Relaxed structures: Fm-3m YSe(100) on P-6m2 NbN(10-10)

1 cell of YSe(100) on 2 of NbN(10-10), with [01-1] along [1-213]; the film is strained by +2.7% and +0.1% in the plane and −0.1% along its normal. The learned potential PET-MAD placed the film on the substrate, for up to three pairs of terminations. DFT then relaxed up to 6 Å on each side of the interface, with the rest of the substrate held and the rest of the film rigid, and the same atoms of each slab alone.

The interface (10 N, 10 Nb, 5 Se and 5 Y atoms), relaxed in r2SCAN+rVV10:
30
Lattice="2.8728 2.9481 0 -2.8728 2.9481 0 0 0 38.4" pbc="T T F"
Nb 0 2.946 6.516
Nb 0 5.895 6.516
N -1.439 4.419 7.358
N 1.434 4.419 7.358
Nb -0.001 1.473 9.042
Nb -0.001 4.421 9.042
N -1.439 2.947 9.903
N 1.434 2.947 9.903
Nb 0 0 11.607
Nb 0 2.948 11.607
N -1.436 1.474 12.458
N 1.436 1.474 12.458
Nb -0.001 1.482 14.166
Nb -0.001 4.43 14.164
N -1.435 2.959 15.02
N 1.433 2.959 15.02
Nb -0.001 0.027 16.711
Nb -0.002 2.96 16.731
N -1.353 4.443 17.475
N 1.348 4.443 17.475
Y -0.01 4.581 19.529
Se -0.01 1.719 20.307
Se -0.014 4.779 22.955
Y -0.015 1.84 23.124
Se -0.015 1.843 25.924
Y -0.015 4.791 25.924
Se -0.015 4.79 28.712
Y -0.015 1.84 28.845
Y -0.018 4.791 31.425
Se -0.018 1.843 31.804

The strained slab of Fm-3m YSe(100) alone (5 Se and 5 Y atoms), relaxed in r2SCAN+rVV10:
10
Lattice="2.8728 2.9481 0 -2.8728 2.9481 0 0 0 25.6" pbc="T T F"
Se -0.027 1.951 6.892
Y -0.027 4.899 7.301
Y -0.025 1.951 9.869
Se -0.026 4.899 10.011
Se -0.025 1.952 12.805
Y -0.025 4.9 12.805
Se -0.025 4.899 15.593
Y -0.024 1.95 15.725
Y -0.027 4.9 18.305
Se -0.028 1.953 18.685
